Relaxed point defects in BiInO4 (Cmmm)

Each is one defect in a periodic cell, named by the atoms that it adds and removes. Nearby atoms may have rearranged, and its site needn't be the most stable one. Unless it was free, the lattice is the bulk crystal's, which may come from another functional.

One interstitial He atom (Bi8HeIn8O32), relaxed in r2SCAN with the lattice free:
49
Lattice="-6.7962 0.0045 -6.68 6.7962 -0.0045 -6.68 0.0046 -7.084 6.68" pbc="T T T"
O 0.07 -1.371 -11.653
In -0.008 -3.528 -8.359
O 0.061 -1.334 -8.403
In 3.408 -0.016 -8.359
O 1.332 -3.552 -6.696
Bi 3.397 -3.509 -6.696
Bi -3.413 -3.43 -6.696
O -1.344 -3.185 -6.696
O 4.744 -0.359 -6.696
O -4.722 -0.04 -6.696
O -2.056 -0.047 -6.696
Bi 0.003 -0.036 -6.696
O -0.033 -5.751 -5.079
O -3.358 -4.873 -5.079
O 3.429 -4.895 -5.052
In -0.008 -3.528 -5.033
O -3.465 -2.169 -4.973
O 3.34 -2.21 -4.989
O 0.061 -1.334 -4.989
In 3.408 -0.016 -5.033
O -2.043 -7.069 -3.367
Bi 0.02 -7.039 -3.36
Bi -3.411 -3.585 -3.36
O -1.348 -3.554 -3.367
O 1.325 -3.649 -3.363
Bi 3.385 -3.59 -3.352
O 2.08 -6.979 -3.349
O -5.471 -3.644 -3.349
O 5.448 -3.559 -3.345
In -3.382 -7.069 -1.693
O -0.024 -5.733 -1.661
O -3.367 -4.891 -1.661
In -0.009 -3.555 -1.693
O -3.457 -2.205 -1.723
O 3.331 -2.173 -1.739
O 0.069 -1.371 -1.739
O 3.438 -4.877 -1.633
O 2.074 -7.076 -0.016
He 5.101 -5.316 -0.016
O -1.339 -3.493 -0.016
O 1.326 -3.5 -0.016
Bi 0.018 -0.11 -0.016
O -0.024 -5.733 1.628
In -3.382 -7.069 1.661
In -0.009 -3.555 1.661
O -2.043 -7.069 3.335
Bi 0.02 -7.039 3.328
O 2.08 -6.98 3.317
O -0.033 -5.751 5.047

One interstitial H atom (Bi12HIn12O48), relaxed in r2SCAN with the lattice free:
73
Lattice="-6.8014 -7.0149 0 -6.8672 7.078 0 0 0 -10.0589" pbc="T T T"
O -8.163 -3.5 -10.055
O -5.47 -3.434 -10.057
Bi -6.828 0.041 -10.052
O -8.192 3.533 -10.058
Bi -6.789 -6.995 -10.037
Bi -10.232 -3.476 -10.046
Bi -3.397 -3.489 -10.048
O -11.595 0.038 -10.025
O -2.05 0.054 -10.012
O -5.5 3.569 -10.047
O -6.764 -5.645 -8.373
In -6.816 -3.474 -8.373
O -10.208 -2.125 -8.373
O -3.375 -2.145 -8.372
O -6.846 -1.3 -8.373
In -3.439 0.023 -8.372
In -10.216 0.059 -8.373
O -6.798 1.384 -8.372
O -10.287 2.241 -8.373
O -3.453 2.194 -8.372
In -6.855 3.566 -8.372
O -6.876 5.744 -8.372
Bi -6.789 -6.995 -6.708
Bi -10.232 -3.476 -6.699
O -8.163 -3.5 -6.69
Bi -3.397 -3.489 -6.697
O -5.47 -3.434 -6.688
O -11.595 0.038 -6.72
Bi -6.828 0.041 -6.693
O -4.754 -0.007 -6.67
O -8.898 0.09 -6.677
O -2.05 0.054 -6.733
O -8.192 3.533 -6.687
O -5.5 3.569 -6.698
In -3.332 0.024 -5.064
O -6.78 -5.649 -5.016
In -6.813 -3.474 -5.017
O -3.345 -2.153 -5.003
O -10.215 -2.131 -5.023
O -6.895 -1.283 -4.987
In -10.311 0.042 -5.041
O -6.768 1.392 -4.986
O -10.317 2.225 -5.026
O -3.474 2.179 -5
In -6.83 3.586 -5.023
O -6.906 5.759 -5.023
Bi -6.813 -6.996 -3.343
Bi -10.226 -3.465 -3.343
O -8.154 -3.503 -3.343
O -5.434 -3.28 -3.343
H -4.895 -1.263 -3.343
O -4.791 -0.285 -3.343
O -11.628 0.039 -3.343
O -9.025 0.117 -3.343
Bi -7.004 0.087 -3.343
O -2.087 0.063 -3.343
Bi -10.225 3.526 -3.343
O -8.167 3.5 -3.343
O -5.493 3.6 -3.343
O -6.78 -5.649 -1.67
In -6.813 -3.474 -1.669
O -3.345 -2.153 -1.683
O -10.215 -2.131 -1.663
O -6.895 -1.283 -1.7
O -6.768 1.392 -1.7
O -10.317 2.225 -1.66
O -3.474 2.179 -1.686
In -6.83 3.586 -1.664
O -6.906 5.759 -1.663
In -10.311 0.042 -1.645
In -3.332 0.024 -1.622
O -4.754 -0.007 -0.016
O -8.898 0.09 -0.009

One interstitial F atom (Bi12FIn12O48), relaxed in r2SCAN with the lattice free:
73
Lattice="-6.8211 -7.0764 -0.029 -6.8116 7.0674 -0.0044 -0.0242 -0.017 -10.1189" pbc="T T T"
O -7.585 -5.825 -9.105
In -6.855 -3.406 -8.477
O -10.288 -2.219 -8.488
O -3.452 -2.194 -8.498
O -6.816 -1.303 -8.475
In -10.226 -0.027 -8.46
In -3.511 -0.023 -8.451
O -6.848 1.328 -8.488
O -3.447 2.146 -8.49
O -10.253 2.165 -8.467
In -6.854 3.482 -8.481
O -6.838 5.69 -8.5
O -6.58 -5.589 -8.129
O -8.198 -3.521 -6.816
Bi -3.442 -3.537 -6.788
O -5.504 -3.446 -6.783
O -11.587 -0.128 -6.786
O -2.096 -0.069 -6.827
O -8.916 -0.025 -6.784
Bi -6.855 0.006 -6.777
O -4.79 -0.001 -6.766
O -5.519 3.513 -6.783
Bi -3.445 3.517 -6.777
O -8.18 3.555 -6.792
Bi -6.836 6.909 -6.705
O -6.869 -5.772 -5.136
In -6.856 -3.571 -5.123
O -10.264 -2.231 -5.103
O -3.421 -2.209 -5.089
O -6.871 -1.38 -5.119
In -10.269 -0.04 -5.104
In -3.413 -0.029 -5.12
O -6.879 1.315 -5.096
O -10.273 2.155 -5.129
O -3.406 2.153 -5.111
In -6.85 3.471 -5.088
O -6.86 5.651 -5.025
O -4.809 -0.008 -3.491
O -8.177 -3.586 -3.421
O -5.526 -3.602 -3.422
Bi -3.452 -3.578 -3.424
Bi -6.866 -0.064 -3.439
O -11.61 -0.016 -3.413
O -8.923 -0.033 -3.434
O -2.118 -0.024 -3.4
Bi -0.047 0.034 -3.425
O -5.494 3.437 -3.412
O -8.194 3.465 -3.415
Bi -3.427 3.488 -3.406
O -10.28 -2.216 -1.769
In -10.21 -0.026 -1.753
In -3.57 -0.035 -1.811
O -6.826 1.295 -1.752
O -6.852 5.62 -1.816
O -6.889 -5.806 -1.74
In -6.849 -3.58 -1.724
O -3.48 -2.214 -1.749
O -6.795 -1.372 -1.738
O -3.381 2.14 -1.686
O -10.248 2.158 -1.729
In -6.845 3.437 -1.745
F -2.171 -0.319 -0.159
Bi -6.695 6.842 -0.17
O -8.179 -3.356 -0.056
O -8.892 -0.014 -0.05
Bi -6.835 -0.004 -0.059
O -8.174 3.539 -0.054
O -5.502 3.573 -0.055
O -5.515 -3.584 -0.036
Bi -3.438 -3.554 -0.048
O -11.509 -0.002 -0.046
O -4.754 0.012 -0.049
Bi -3.421 3.543 -0.036

One interstitial B atom (BBi12In12O48), relaxed in r2SCAN with the lattice free:
73
Lattice="-6.8395 -7.0486 0 -6.8487 7.0574 0 0 0 -10.1424" pbc="T T T"
O -9.049 0.034 -10.133
O -8.051 3.498 -10.133
Bi -6.978 0.185 -10.046
Bi -10.122 3.346 -10.046
O -6.791 -5.632 -8.511
In -6.861 -3.434 -8.468
In -3.39 -0.092 -8.468
O -3.459 2.106 -8.511
O -10.259 -2.225 -8.449
O -3.357 -2.235 -8.399
O -6.893 -1.291 -8.399
In -10.318 -0.064 -8.408
In -6.782 3.595 -8.408
O -6.84 5.756 -8.449
O -6.798 1.427 -8.33
O -10.302 2.104 -8.33
Bi -6.818 -6.989 -6.774
O -8.205 -3.553 -6.791
O -5.513 -3.515 -6.798
O -4.738 -0.011 -6.798
O -2.046 0.027 -6.791
Bi -3.432 3.462 -6.774
O -11.61 -0.015 -6.725
O -8.907 -0.018 -6.75
Bi -6.827 0.01 -6.719
Bi -10.273 3.521 -6.719
O -8.192 3.55 -6.75
O -5.489 3.546 -6.725
O -6.83 -5.694 -5.072
In -6.858 -3.519 -5.115
O -10.255 -2.194 -5.105
In -10.193 -0.027 -5.061
In -3.393 -0.008 -5.115
O -6.855 1.374 -5.058
O -10.244 2.157 -5.058
O -3.421 2.168 -5.072
In -6.906 3.558 -5.061
O -6.845 5.725 -5.105
O -3.482 -2.187 -5.049
O -6.769 -1.339 -5.049
O -5.557 -3.63 -3.414
Bi -3.493 -3.562 -3.403
O -8.232 -3.493 -3.442
Bi -13.64 -0.023 -3.421
O -11.573 -0.026 -3.409
Bi -6.758 0.036 -3.403
O -2.019 -0.033 -3.442
O -4.694 0.104 -3.414
O -5.527 3.557 -3.409
Bi -3.459 3.554 -3.421
O -8.836 -0.121 -3.325
O -8.263 3.652 -3.325
In -6.976 -3.621 -1.776
In -3.274 0.095 -1.776
O -6.815 1.368 -1.764
O -10.285 2.163 -1.764
O -6.847 -5.728 -1.71
O -10.258 -2.193 -1.699
O -3.853 -2.057 -1.685
O -6.398 -1.469 -1.685
In -10.298 -0.022 -1.709
O -3.404 2.202 -1.71
In -6.802 3.553 -1.709
O -6.841 5.725 -1.699
B -5.125 -1.763 -0.93
O -5.47 -3.004 -0.171
O -4.781 -0.522 -0.171
Bi -6.836 -7.044 -0.004
O -8.168 -3.508 -0.023
O -11.629 0.032 -0.004
O -2.083 -0.018 -0.023
O -5.47 3.499 -0.004
Bi -3.414 3.518 -0.004
